Relaxed crystal structures

Ag2CdSiSe2S2 (Pc), relaxed in r2SCAN:
{"group": "Pn", "cell": {"a": 8.129, "b": 7.052, "c": 6.703, "beta": 90.88}, "sites": [["Ag", "2a", 0.25, 0.3344, 0.99], ["Ag", "2a", 0.0297, 0.8642, 0.9705], ["Cd", "2a", 0.7557, 0.3102, -0.0095], ["Si", "2a", 0.5042, 0.814, -0.014], ["Se", "2a", 0.2411, 0.3272, 0.38], ["S", "2a", 0.7875, 0.3227, 0.372], ["Se", "2a", -0.0014, 0.8831, 0.3647], ["S", "2a", 0.5062, 0.8115, 0.3043]]}
